Relaxed point defects in Mg2ZrN2 (P-3m1)

Each is one defect in a periodic cell, named by the atoms that it adds and removes. Nearby atoms may have rearranged, and its site needn't be the most stable one. Unless it was free, the lattice is the bulk crystal's, which may come from another functional.

One Mg vacancy (Mg23N24Zr12), relaxed in r2SCAN+rVV10:
59
Lattice="6.3794 0 -7.7171 -3.1897 5.5247 -7.7171 3.1897 5.5247 7.7171" pbc="T T T"
Zr 3.19 5.558 -15.357
Mg 1.591 6.437 -10.253
Mg 4.794 6.447 -10.253
Mg 3.212 3.67 -10.223
N 1.617 4.587 -8.995
N 4.787 4.605 -8.985
N 3.19 7.366 -9.027
Zr 0.013 5.52 -7.734
Zr 3.204 5.521 -7.726
Zr 4.781 8.301 -7.726
Zr 4.814 2.745 -7.639
N 4.713 0.879 -6.515
N 6.38 3.766 -6.515
N -1.523 6.404 -6.515
N 1.608 6.442 -6.453
N 4.781 6.458 -6.453
N 3.181 9.198 -6.453
N 0.008 3.675 -6.442
N 3.199 3.68 -6.427
N 6.377 9.217 -6.427
Mg 3.237 1.82 -5.194
Mg 1.604 4.601 -5.199
Mg 4.823 4.573 -5.197
Mg -1.6 4.656 -5.194
Mg -0.045 7.349 -5.197
Mg 3.19 7.366 -5.209
Mg 6.377 7.376 -5.199
Mg 4.792 10.177 -5.197
Mg 1.59 0.924 -2.494
Mg -0.001 3.677 -2.494
Mg 3.167 3.671 -2.506
Mg 6.374 3.691 -2.536
Mg 4.778 6.441 -2.528
Mg 7.98 6.448 -2.494
Mg 1.594 6.453 -2.528
Mg 0.001 9.234 -2.506
Mg 3.197 9.205 -2.528
N 3.189 1.839 -1.268
N 1.594 4.609 -1.271
N 4.759 4.593 -1.278
N 7.972 4.606 -1.268
N 0.003 7.394 -1.278
N 3.19 7.366 -1.267
N 6.375 7.363 -1.271
N 1.6 10.127 -1.271
N 0 1.842 -1.234
Zr 4.774 2.752 -0.009
Zr -0.002 5.538 -0.017
Zr 3.175 5.521 0.001
Zr 6.369 5.516 -0.017
Zr 1.599 8.302 0.001
Zr 4.795 8.276 0.001
Zr 1.566 2.746 0.078
N 3.183 3.677 1.291
N 4.773 6.443 1.275
N 1.598 6.457 1.275
Mg 1.552 4.574 2.523
Mg 4.777 4.598 2.518
Mg 3.19 7.366 2.523
